Relaxed structures from a DFT study of Sc substituting for Al at the asymmetric 35.4° grain boundary (1 -4 1)/(-11 -4 5) (Σ27) in L12 Al3Sc

They can include metastable forms and reference structures, such as a clean host or a free molecule. Learned potentials proposed many of the starting structures, and made any amorphous part.

A form of the boundary (Al283Sc105), relaxed in r2SCAN:
388
Lattice="13.5538 0 0.0041 -6.1608 15.6828 0.0033 1.107 -4.3214 32.2596" pbc="T T T"
Sc 6.777 0 0
Al -3.08 7.841 0
Sc -1.833 10.466 0.001
Al -0.601 13.08 0.003
Al -0.612 1.881 0.458
Al 0.612 4.493 0.454
Al 1.85 7.091 0.477
Al 3.089 9.718 0.481
Al 4.324 12.343 0.502
Al 5.548 14.95 0.501
Al 4.307 1.168 0.937
Sc 5.544 3.783 0.934
Al 6.78 6.399 0.939
Sc 8.018 9.004 0.978
Al -4.32 11.621 0.966
Sc -3.077 14.239 0.967
Al 10.467 3.046 1.431
Al -1.84 5.662 1.434
Al 1.869 13.519 1.449
Al 9.242 0.444 1.457
Al -0.616 8.262 1.475
Al 0.613 10.873 1.458
Sc 1.831 2.32 1.917
Al 3.078 4.928 1.944
Sc 4.316 7.546 1.936
Al -5.554 15.395 1.944
Al 5.553 10.161 1.951
Sc 6.76 12.788 1.995
Al 6.779 1.64 2.415
Al 7.998 4.21 2.431
Al 9.265 6.827 2.398
Al -3.042 9.452 2.416
Al -1.841 12.045 2.422
Al -0.621 14.722 2.401
Sc 11.69 0.865 2.881
Al -0.641 3.485 2.861
Sc 0.595 6.086 2.889
Al 1.851 8.674 2.891
Sc 3.088 11.299 2.876
Al 4.273 13.934 3.029
Al 4.34 2.712 3.314
Al 5.612 5.387 3.318
Al 3.061 0.175 3.365
Al 6.802 7.975 3.368
Al 8.026 10.617 3.395
Al -4.308 13.229 3.378
Sc 7.967 -0.51 3.814
Sc 10.476 4.661 3.803
Al 0.617 12.505 3.76
Al 9.227 2.048 3.888
Sc -0.587 9.824 3.902
Al -1.794 7.256 4.008
Al 1.726 3.94 4.288
Al 4.357 9.111 4.348
Al 0.536 1.311 4.368
Al 3.024 6.595 4.386
Al 6.728 14.414 4.414
Al 5.442 11.788 4.455
Sc 9.299 8.434 4.731
Sc -1.802 13.72 4.746
Al 5.559 0.633 4.91
Al 8.084 5.829 4.857
Al -2.99 11.076 4.91
Sc 6.739 3.264 4.975
Al 11.694 2.491 5.234
Al 1.938 10.181 5.172
Al 10.48 -0.117 5.396
Al 4.21 4.414 5.353
Al -0.672 5.124 5.417
Al 0.667 7.585 5.511
Sc 2.757 12.994 5.634
Sc 2.955 1.912 5.668
Sc 7.958 12.256 5.746
Al -4.366 14.867 5.726
Sc 5.593 6.905 5.759
Al 6.792 9.509 5.799
Al 9.25 3.672 6.234
Al -0.36 11.681 6.179
Al 8.09 0.975 6.275
Al 10.494 6.213 6.331
Al 5.457 13.32 6.811
Al 0.129 3.093 6.912
Sc 2.051 5.182 6.861
Al 3.196 7.907 6.896
Sc 4.258 10.536 6.904
Al 4.014 -0.257 6.951
Sc 13.008 0.264 7.015
Sc -1.586 8.835 6.988
Al 9.278 10.145 7.031
Al 8.298 7.565 7.186
Al 7.155 5.17 7.541
Sc -2.949 12.747 7.476
Sc 0.284 14.402 7.452
Al 10.6 1.833 7.565
Al 1.315 9.832 7.618
Al 4.816 3.737 7.786
Al 6.883 10.879 8.09
Sc 9.552 -0.703 8.19
Al 2.246 2.393 8.272
Al 2.153 12.456 8.274
Sc -1.191 5.67 8.471
Al 1.098 7.266 8.467
Sc 7.492 2.54 8.677
Al 9.932 4.185 8.745
Sc 5.89 7.935 8.716
Al -0.407 11.844 8.798
Al 7.516 13.508 8.848
Al 4.901 1.152 8.987
Sc 2.272 -0.335 9.153
Al 3.662 6.045 9.218
Al -2.636 10.434 9.158
Al 8.556 9.083 9.355
Al -1.216 2.922 9.527
Al 1.189 4.574 9.544
Sc 4.854 12.331 9.589
Al 2.567 10.566 9.899
Al 7.257 -0.044 9.973
Al 9.838 1.534 9.988
Al -2.523 7.848 9.968
Sc -0.07 9.284 10.025
Al -1.372 14.113 10.006
Al 6.082 4.874 10.13
Sc 8.544 6.335 10.094
Al -3.744 12.636 10.321
Sc 3.629 3.342 10.484
Sc 12.286 0.169 10.612
Al 1.141 1.807 10.663
Al 7.364 11.199 10.653
Al 2.446 8.087 10.804
Al 4.892 9.681 10.781
Al 9.823 -1.236 11.036
Al -0.083 6.66 11.01
Sc 1.181 12.961 11.035
Al 11.037 5.172 11.068
Al 8.56 3.664 11.211
Al 6.121 2.17 11.352
Al -1.3 11.491 11.397
Al 3.662 0.639 11.535
Al 7.291 8.491 11.638
Sc -3.757 10.006 11.682
Al 1.17 -0.861 11.756
Sc 4.877 6.975 11.76
Al 2.407 5.506 11.931
Al 6.093 13.334 11.977
Sc -0.061 4.018 12.082
Al 11.06 2.48 12.19
Al 3.641 11.829 12.169
Al 1.179 10.328 12.347
Sc 8.539 0.987 12.413
Al 6.091 -0.525 12.508
Al -1.303 8.806 12.501
Al 9.784 7.312 12.59
Al 7.329 5.824 12.693
Sc -2.517 13.682 12.751
Al 4.87 4.338 12.865
Al 2.4 2.827 13.037
Al -4.974 12.199 12.975
Al -0.086 1.316 13.168
Sc 6.112 10.691 13.169
Al 11.036 -0.175 13.338
Al 3.64 9.164 13.263
Sc 1.17 7.663 13.434
Al 8.555 -1.685 13.536
Al -1.296 6.163 13.57
Sc 9.799 4.661 13.667
Al -0.042 12.522 13.719
Al 7.334 3.173 13.824
Sc 4.876 1.67 13.974
Al -2.507 11.031 13.961
Al 8.552 9.504 14.117
Al 2.401 0.179 14.151
Al 6.098 8.003 14.211
Sc 13.497 -1.334 14.348
Al 3.639 6.513 14.367
Al 1.18 5.011 14.523
Al 4.863 12.859 14.534
Al -1.286 3.518 14.65
Sc 2.409 11.343 14.731
Al 9.8 2.004 14.788
Al -0.051 9.848 14.9
Al 7.328 0.498 14.959
Sc -2.528 8.351 15.046
Al 4.872 -0.991 15.139
Al 8.563 6.834 15.162
Sc 6.102 5.343 15.3
Al -3.746 13.196 15.344
Al 3.64 3.854 15.464
Al 7.329 11.694 15.541
Sc 1.175 2.354 15.613
Al 4.862 10.175 15.696
Al 12.261 0.844 15.756
Sc 9.788 -0.66 15.935
Al 2.409 8.681 15.852
Al -0.061 7.182 16.005
Al 7.335 -2.155 16.13
Al -2.522 5.686 16.13
Al 8.571 4.19 16.256
Sc -1.279 12.032 16.326
Al 6.1 2.691 16.409
Al -3.751 10.528 16.505
Al 3.648 1.197 16.565
Sc 7.335 9.018 16.648
Al 1.181 -0.322 16.72
Al 4.87 7.518 16.797
Al 12.256 -1.824 16.917
Sc 2.408 6.029 16.961
Al -0.053 4.538 17.099
Al 3.637 12.363 17.122
Sc 11.038 3.021 17.215
Al 1.181 10.874 17.302
Al 8.56 1.524 17.361
Sc 6.101 0.029 17.53
Al -1.29 9.368 17.473
Al 9.796 7.854 17.611
Al 3.646 -1.487 17.726
Al 7.33 6.361 17.738
Al 4.871 4.859 17.894
Sc -4.987 12.706 17.913
Al -0.042 1.868 18.143
Al 2.412 3.369 18.05
Al 6.109 11.192 18.11
Al 11.017 0.341 18.299
Sc 3.634 9.702 18.287
Al 1.176 8.199 18.437
Al 8.552 -1.15 18.542
Sc -1.289 6.711 18.594
Al 9.805 5.209 18.691
Al -0.045 13.057 18.725
Sc 7.34 3.709 18.827
Al -2.527 11.547 18.922
Al 4.87 2.207 18.998
Sc 2.398 0.681 19.091
Al 8.596 10.056 19.093
Al 6.11 8.545 19.224
Al 13.484 -0.827 19.286
Al 3.64 7.034 19.396
Sc 11.027 -2.31 19.509
Al 1.181 5.548 19.568
Al -1.274 4.06 19.671
Al 9.813 2.566 19.76
Sc -0.029 10.385 19.848
Al 2.419 11.897 19.753
Al 7.331 1.044 19.914
Al 4.869 -0.457 20.092
Al -2.55 8.892 20.071
Sc 8.57 7.354 20.178
Al 2.416 -1.962 20.284
Al 6.103 5.866 20.33
Sc 3.633 4.397 20.501
Al 7.34 12.233 20.504
Sc 12.267 1.366 20.579
Al 1.219 2.881 20.623
Al 4.848 10.733 20.726
Al 9.81 -0.119 20.864
Al 2.389 9.202 20.909
Al -0.05 7.707 21.049
Sc 7.329 -1.589 21.226
Al -2.527 6.2 21.193
Al -1.313 12.608 21.225
Al 8.593 4.711 21.25
Al 3.618 1.691 21.48
Al 6.064 3.285 21.457
Al 1.146 0.173 21.608
Al 7.369 9.565 21.597
Sc -3.776 11.202 21.649
Sc 4.881 8.03 21.776
Al 12.254 -1.264 21.94
Al 2.428 6.498 22.131
Sc 8.579 2.088 22.236
Sc -0.034 5.037 22.167
Al 9.882 -2.741 22.255
Al 11.033 3.524 22.293
Al -1.328 9.838 22.273
Al 1.252 11.416 22.287
Al 5.943 0.806 22.362
Sc 3.656 -0.959 22.672
Al 7.321 6.798 22.717
Al 9.726 8.45 22.734
Al -0.046 2.289 22.906
Al 4.848 5.327 23.043
Al 11.146 0.938 23.103
Sc 6.238 11.707 23.108
Al 3.609 10.22 23.274
Al 0.994 -2.136 23.413
Al 8.917 -0.472 23.462
Sc 2.62 3.437 23.545
Al -1.422 7.187 23.515
Sc 1.018 8.832 23.584
Al 7.412 4.105 23.794
Sc 9.701 5.702 23.79
Al 6.357 -1.084 23.986
Al 6.264 8.979 23.989
Sc -1.042 12.075 24.071
Al 1.627 0.493 24.171
Al 3.694 7.635 24.474
Al 7.195 1.54 24.643
Al 1.355 6.202 24.72
Al -2.09 9.539 24.696
Sc 8.226 -3.03 24.808
Sc 11.459 -1.375 24.784
Al 0.212 3.807 25.074
Al -0.768 1.227 25.23
Sc -4.498 11.108 25.246
Sc 10.096 2.537 25.272
Al 8.381 8.279 25.349
Al 4.496 11.629 25.31
Al 3.052 -1.948 25.45
Sc 4.252 0.836 25.356
Al 5.314 3.465 25.365
Sc 6.459 6.19 25.399
Al -1.984 5.158 25.93
Al -0.74 7.7 26.027
Al 0.42 10.397 25.986
Al 8.869 -0.309 26.082
Al 12.876 -3.495 26.535
Sc 0.552 -0.884 26.514
Al 1.718 1.863 26.461
Sc 2.917 4.467 26.502
Sc 5.753 -1.622 26.626
Sc 5.554 9.46 26.593
Al 7.843 3.787 26.75
Al 9.182 6.248 26.844
Al 4.3 6.958 26.907
Al -1.97 11.489 26.865
Al -3.184 8.881 27.026
Al 6.572 1.191 27.089
Sc 1.77 8.108 27.285
Al 11.5 0.296 27.351
Al 0.426 5.543 27.403
Al 2.951 10.739 27.351
Sc 10.311 -2.348 27.515
Sc -0.79 2.938 27.529
Al 1.782 -3.043 27.846
Al 3.068 -0.416 27.806
Al 4.153 2.261 27.913
Al 5.485 4.777 27.875
Al 7.974 10.061 27.893
Al 6.784 7.432 27.972
Al 10.304 4.116 28.252
Sc 6.704 -3.801 28.443
Sc 9.097 1.548 28.359
Al -0.717 9.324 28.373
Al 7.893 -1.133 28.5
Sc -1.966 6.711 28.457
Al 12.818 -1.857 28.883
Al 0.484 0.755 28.866
Al 1.707 3.397 28.892
Al 2.898 5.985 28.943
Al 4.169 8.66 28.947
Al 5.449 11.197 28.895
Al 4.237 -2.562 29.232
Sc 5.422 0.073 29.385
Al 6.659 2.698 29.37
Sc 7.915 5.286 29.372
Al 9.151 7.887 29.4
Sc -3.18 10.507 29.38
Al 10.351 -0.673 29.838
Al 11.552 1.92 29.844
Al 0.512 7.162 29.83
Al 1.731 9.732 29.845
Al 9.13 -3.35 29.86
Al -0.755 4.545 29.863
Al 14.064 -4.023 30.317
Sc 1.75 -1.416 30.265
Al 2.957 1.211 30.31
Sc 4.194 3.826 30.325
Al 5.432 6.444 30.316
Sc 6.679 9.052 30.343
Al 6.641 -2.147 30.811
Al 7.897 0.499 30.802
Al 9.126 3.11 30.785
Al 10.35 5.71 30.827
Al -1.957 8.326 30.83
Al -0.732 10.928 30.804
Sc 11.587 -2.867 31.293
Al 12.83 -0.249 31.295
Sc 0.492 2.368 31.283
Al 1.729 4.973 31.322
Sc 2.966 7.589 31.327
Al 4.203 10.204 31.323
Al 2.961 -3.578 31.76
Al 4.186 -0.971 31.759
Al 5.421 1.654 31.78
Al 6.66 4.281 31.783
Al 7.897 6.879 31.807
Al 9.122 9.491 31.802
Al 9.111 -1.708 32.258
Sc 10.343 0.906 32.259

A form of the boundary (Al283Sc105), relaxed in r2SCAN:
388
Lattice="13.5538 0 0.0032 -6.1608 15.6828 0.0008 0.9654 -4.2371 32.2285" pbc="T T T"
Sc 6.777 0 0
Al -3.08 7.841 0
Sc -1.825 10.463 0.003
Al -0.594 13.078 0.003
Al -0.613 1.89 0.454
Al 0.624 4.508 0.451
Al 1.853 7.102 0.485
Al 3.092 9.728 0.489
Al 4.312 12.34 0.504
Al 5.545 14.95 0.486
Al 4.319 1.164 0.925
Sc 5.547 3.777 0.932
Al 6.773 6.393 0.929
Sc 8.016 8.998 0.969
Al -4.313 11.615 0.958
Sc -3.062 14.232 0.963
Al 10.453 3.047 1.436
Al -1.852 5.665 1.45
Al 9.22 0.444 1.466
Al -0.617 8.269 1.48
Al 0.623 10.893 1.484
Al 1.851 13.522 1.48
Sc 1.847 2.326 1.89
Al 3.075 4.933 1.942
Sc 4.307 7.55 1.938
Al 5.542 10.16 1.944
Al -5.538 15.391 1.928
Sc 6.762 12.783 1.976
Al 6.779 1.617 2.434
Al 7.994 4.201 2.436
Al 9.256 6.814 2.402
Al -3.045 9.446 2.414
Al -1.828 12.042 2.427
Al -0.595 14.711 2.422
Sc 11.696 0.848 2.826
Al -0.631 3.489 2.824
Sc 0.588 6.098 2.892
Al 1.849 8.703 2.904
Sc 3.088 11.346 2.916
Al 4.293 13.953 2.957
Al 3.081 0.175 3.347
Al 4.326 2.713 3.309
Al 5.593 5.398 3.312
Al 6.779 7.992 3.362
Al 8.018 10.613 3.376
Al -4.309 13.221 3.354
Sc 10.466 4.631 3.846
Al 9.235 2.035 3.938
Sc -0.584 9.83 3.917
Al 0.649 12.531 3.931
Sc 1.843 15.139 3.905
Al -1.821 7.25 4.003
Al 0.598 1.264 4.29
Al 1.699 3.913 4.281
Al 4.313 9.133 4.347
Al 2.992 6.61 4.393
Al 5.485 11.763 4.408
Al 6.723 14.404 4.375
Sc 9.264 8.437 4.722
Sc -1.838 13.715 4.734
Al 5.57 0.614 4.917
Sc 6.678 3.28 4.944
Al 8.042 5.84 4.863
Al -3.018 11.059 4.902
Al 11.86 2.442 5.087
Al 1.905 10.327 5.205
Al 4.162 4.428 5.34
Al 10.521 -0.08 5.409
Al -0.683 5.128 5.432
Al 0.637 7.601 5.526
Al 3.008 13.025 5.452
Sc 2.98 1.894 5.688
Sc 5.539 6.934 5.743
Sc 7.942 12.258 5.713
Al -4.346 14.849 5.688
Al 6.759 9.514 5.791
Al -0.536 11.606 6.169
Al 8.126 1.088 6.305
Al 9.067 3.758 6.309
Al 10.457 6.24 6.297
Sc 4.221 10.595 6.841
Al 5.453 13.293 6.808
Sc 1.987 5.158 6.859
Al 3.154 7.911 6.922
Al 4.019 -0.31 6.979
Sc 13.066 0.188 6.966
Sc -1.69 8.798 6.979
Al 9.223 10.155 7.015
Al -0.032 3.126 7.075
Al 8.27 7.57 7.19
Sc 0.331 14.353 7.262
Sc 10.788 2.011 7.53
Sc -3.026 12.753 7.465
Al 7.048 5.245 7.57
Al 1.184 9.745 7.569
Al 4.736 3.787 7.783
Al 2.131 12.326 7.933
Sc 9.51 -0.763 8.07
Al 6.833 10.922 8.059
Al 2.192 2.424 8.273
Sc -1.296 5.637 8.471
Al 1.009 7.243 8.457
Sc 7.382 2.623 8.693
Sc 5.822 7.996 8.688
Al -0.418 11.85 8.744
Al 9.765 4.235 8.808
Al 4.829 1.209 8.947
Al 7.47 13.524 8.894
Sc 2.208 -0.297 9.138
Al -2.677 10.456 9.135
Al 3.583 6.084 9.207
Al 8.497 9.117 9.344
Al 1.111 4.585 9.55
Sc 4.794 12.343 9.567
Al -1.319 2.999 9.681
Al 2.488 10.61 9.81
Al 7.212 -0.006 9.89
Al -1.421 14.144 9.896
Al 9.729 1.539 9.961
Al -2.598 7.873 9.959
Sc -0.139 9.301 10.012
Al 5.997 4.919 10.141
Sc 8.453 6.386 10.112
Al -3.795 12.67 10.302
Sc 12.221 0.215 10.548
Sc 3.572 3.386 10.485
Al 7.302 11.224 10.631
Al 1.091 1.844 10.671
Al 2.376 8.129 10.774
Al 4.806 9.712 10.762
Sc 1.13 13.004 10.944
Al 9.751 -1.18 10.991
Al -0.156 6.69 11.004
Al 10.949 5.227 11.097
Al 8.463 3.706 11.239
Al 6.049 2.202 11.341
Al -1.35 11.531 11.361
Al 3.598 0.671 11.511
Al 7.215 8.535 11.627
Al 1.107 -0.827 11.734
Sc 4.799 7.015 11.749
Sc -3.817 10.046 11.663
Al 2.332 5.547 11.918
Al 6.029 13.379 11.938
Sc -0.135 4.052 12.088
Al 3.563 11.871 12.124
Al 10.965 2.509 12.215
Al 1.112 10.376 12.313
Sc 8.461 1.026 12.408
Al 6.029 -0.495 12.454
Al -1.37 8.845 12.485
Al 9.71 7.357 12.586
Al 7.25 5.868 12.697
Sc -2.575 13.718 12.717
Al 4.795 4.376 12.86
Al 2.332 2.859 13.03
Al -5.038 12.24 12.953
Sc 6.039 10.738 13.143
Al -0.157 1.347 13.159
Al 3.568 9.208 13.244
Al 10.963 -0.142 13.316
Sc 1.102 7.706 13.414
Al 8.485 -1.648 13.495
Al -1.369 6.205 13.561
Sc 9.717 4.707 13.684
Al -0.105 12.566 13.681
Al 7.257 3.211 13.821
Al -2.569 11.075 13.938
Sc 4.806 1.698 13.955
Al 2.331 0.211 14.133
Al 8.483 9.554 14.1
Al 6.024 8.049 14.197
Sc 13.425 -1.297 14.325
Al 3.567 6.554 14.352
Al 1.109 5.048 14.509
Al 4.792 12.901 14.511
Al -1.362 3.549 14.643
Sc 2.341 11.391 14.704
Al 9.728 2.037 14.781
Al 7.255 0.533 14.944
Al -0.119 9.896 14.87
Sc -2.598 8.395 15.027
Al 4.802 -0.956 15.12
Al 8.489 6.88 15.152
Sc 6.027 5.383 15.291
Al -3.817 13.235 15.325
Al 3.569 3.885 15.451
Al 7.259 11.739 15.522
Sc 1.103 2.387 15.603
Al 12.187 0.874 15.746
Al 4.79 10.223 15.676
Al 2.34 8.726 15.83
Sc 9.712 -0.626 15.922
Al -0.128 7.225 15.98
Al 7.263 -2.116 16.114
Al -2.594 5.725 16.114
Al 8.494 4.225 16.249
Sc -1.346 12.077 16.307
Al 6.026 2.724 16.399
Al -3.822 10.577 16.483
Al 3.576 1.228 16.553
Sc 7.263 9.063 16.626
Al 1.107 -0.288 16.707
Al 4.797 7.565 16.778
Al 12.183 -1.785 16.904
Sc 2.339 6.067 16.938
Al -0.123 4.571 17.077
Al 3.564 12.406 17.109
Sc 10.964 3.055 17.201
Al 1.111 10.918 17.284
Al 8.485 1.554 17.359
Al -1.362 9.414 17.447
Sc 6.025 0.06 17.525
Al 9.728 7.902 17.586
Al 3.574 -1.45 17.718
Al 7.257 6.403 17.72
Al 4.798 4.896 17.877
Sc -5.059 12.747 17.904
Al 2.342 3.401 18.032
Al -0.117 1.896 18.129
Al 6.035 11.239 18.096
Al 10.935 0.375 18.291
Sc 3.56 9.752 18.274
Al 1.109 8.24 18.408
Al 8.471 -1.116 18.548
Sc -1.351 6.743 18.544
Al 9.735 5.246 18.667
Al -0.119 13.098 18.734
Sc 7.264 3.745 18.815
Al -2.597 11.592 18.913
Al 4.798 2.242 18.985
Sc 2.327 0.713 19.086
Al 8.523 10.103 19.069
Al 6.034 8.591 19.199
Al 13.404 -0.789 19.275
Al 3.57 7.075 19.369
Sc 10.941 -2.268 19.512
Al 1.115 5.583 19.532
Al -1.344 4.094 19.643
Al 9.736 2.605 19.744
Sc -0.095 10.425 19.821
Al 2.337 11.946 19.774
Al 7.253 1.074 19.916
Al -2.599 8.941 20.014
Al 4.803 -0.42 20.105
Sc 8.501 7.398 20.141
Al 2.337 -1.928 20.291
Al 6.034 5.904 20.311
Sc 3.567 4.435 20.48
Al 7.259 12.277 20.495
Sc 12.183 1.404 20.566
Al 1.151 2.915 20.602
Al 4.767 10.78 20.718
Al 9.716 -0.081 20.868
Al 2.317 9.249 20.888
Al -0.097 7.745 20.99
Al -2.583 6.224 21.132
Al 8.522 4.76 21.225
Al -1.385 12.63 21.238
Sc 7.236 -1.553 21.285
Al 3.559 1.738 21.467
Al 5.99 3.321 21.454
Al 1.064 0.226 21.598
Al 7.274 9.606 21.558
Sc 4.794 8.064 21.744
Sc -3.855 11.236 21.681
Al 12.161 -1.219 21.926
Sc -0.087 5.065 22.117
Al 2.369 6.531 22.088
Sc 8.504 2.149 22.217
Al 9.786 -2.693 22.333
Al 10.964 3.577 22.269
Al -1.363 9.911 22.268
Al 1.154 11.457 22.338
Al 5.878 0.841 22.418
Al 9.685 8.451 22.548
Sc 3.572 -0.893 22.662
Al 7.255 6.865 22.679
Al -0.131 2.333 22.885
Al 4.783 5.366 23.022
Al 11.043 0.994 23.093
Sc 6.158 11.747 23.091
Al 0.896 -2.073 23.335
Al 3.537 10.242 23.282
Al -1.399 7.215 23.421
Al 8.784 -0.4 23.485
Sc 2.543 3.454 23.541
Sc 0.984 8.828 23.536
Al 7.357 4.207 23.772
Sc 9.662 5.813 23.757
Al 6.174 9.026 23.956
Al 1.532 0.528 24.17
Sc -1.144 12.213 24.158
Al 6.235 -0.875 24.296
Al 3.63 7.663 24.446
Al 7.182 1.706 24.66
Al 1.318 6.206 24.659
Sc -2.422 9.44 24.699
Sc 11.392 -1.303 24.764
Sc 8.035 -2.902 24.967
Al 0.096 3.88 25.039
Al -0.858 1.295 25.214
Sc 10.056 2.652 25.25
Al 8.398 8.324 25.153
Al 4.347 11.76 25.25
Al 5.212 3.539 25.307
Sc -4.7 11.263 25.263
Al 2.913 -1.842 25.421
Sc 4.145 0.856 25.388
Sc 6.379 6.292 25.37
Al -2.091 5.21 25.932
Al -0.701 7.692 25.92
Al 0.239 10.363 25.924
Al 8.902 -0.155 26.06
Al 1.607 1.936 26.438
Al 12.712 -3.399 26.54
Sc 0.424 -0.808 26.516
Sc 2.827 4.517 26.486
Sc 5.386 9.556 26.54
Al 7.729 3.85 26.702
Al 5.358 -1.574 26.777
Al 9.049 6.322 26.797
Al -2.155 11.53 26.82
Al 4.204 7.022 26.889
Al 6.461 1.124 27.024
Al -3.495 9.009 27.142
Al 11.384 0.391 27.327
Sc 1.688 8.171 27.285
Al 2.796 10.837 27.312
Al 0.324 5.61 27.366
Sc 10.204 -2.264 27.495
Sc -0.898 3.014 27.507
Al 2.881 -0.313 27.821
Al 5.374 4.84 27.836
Al 1.643 -2.954 27.854
Al 4.053 2.317 27.882
Al 6.666 7.537 27.948
Al 7.768 10.187 27.939
Al 10.187 4.201 28.226
Sc 6.523 -3.688 28.324
Al 7.717 -1.081 28.298
Sc 8.95 1.62 28.312
Al -0.869 9.415 28.291
Sc -2.1 6.819 28.383
Al 12.675 -1.77 28.874
Al 0.348 0.837 28.853
Al 1.587 3.459 28.867
Al 2.773 6.052 28.917
Al 4.04 8.737 28.919
Al 5.285 11.275 28.882
Al 4.073 -2.502 29.272
Sc 5.278 0.105 29.313
Al 6.517 2.748 29.325
Sc 7.778 5.353 29.337
Al 8.996 7.962 29.405
Sc -3.33 10.603 29.403
Al 8.961 -3.261 29.807
Al 10.194 -0.591 29.802
Al 11.411 2.004 29.815
Al -0.89 4.636 29.827
Al 0.372 7.249 29.793
Al 1.587 9.834 29.795
Al 13.904 -3.94 30.301
Sc 1.604 -1.333 30.253
Al 2.824 1.291 30.285
Sc 4.059 3.9 30.291
Al 5.291 6.517 30.287
Sc 6.519 9.124 30.339
Al 6.515 -2.072 30.749
Al 7.743 0.557 30.745
Al 8.983 3.182 30.748
Al 10.218 5.785 30.779
Al -2.087 8.404 30.793
Al -0.854 11.007 30.763
Sc 11.428 -2.782 31.266
Al 12.678 -0.165 31.271
Sc 0.35 2.452 31.26
Al 1.593 5.057 31.299
Sc 2.819 7.673 31.297
Al 4.047 10.287 31.304
Al 2.821 -3.499 31.743
Al 4.053 -0.89 31.724
Al 5.274 1.722 31.739
Al 6.513 4.348 31.744
Al 7.742 6.943 31.778
Al 8.979 9.56 31.775
Al 8.96 -1.628 32.225
Sc 10.191 0.988 32.226
